Relaxed crystal structures

RbCuSe (Cmcm), relaxed in r2SCAN:
{"group": "Cmcm", "cell": {"a": 6.931, "b": 8.393, "c": 6.323}, "sites": [["Rb", "4c", 0, 0.6324, 0.25], ["Cu", "4a", 0, 0, 0], ["Se", "4c", 0, 0.1922, 0.25]]}

RbCuCl4 (C2/c), relaxed in r2SCAN:
{"group": "I2/c", "cell": {"a": 8.193, "b": 6.137, "c": 13.939, "beta": 111.17}, "sites": [["Rb", "4e", 0, 0.4132, 0.25], ["Cu", "4a", 0, 0, 0], ["Cl", "8f", 0.0824, 0.9056, 0.16], ["Cl", "8f", 0.1667, 0.2867, 0.0451]]}

RbCuI4 (P42/m), relaxed in r2SCAN:
{"group": "P4_2/m", "cell": {"a": 8.434, "c": 6.946}, "sites": [["Rb", "2d", 0.5, 0, 0], ["Cu", "2e", 0, 0, 0.25], ["I", "4j", 0.9982, 0.2345, 0], ["I", "4j", 0.3532, 0.4164, 0]]}

Rb2BaC4 (P-3m1), relaxed in r2SCAN:
{"group": "P-3m1", "cell": {"a": 4.808, "c": 9.353}, "sites": [["Ba", "1a", 0, 0, 0], ["Rb", "2d", "1/3", "2/3", 0.6345], ["C", "2d", "1/3", "2/3", 0.1404], ["C", "2d", "1/3", "2/3", 0.2748]]}
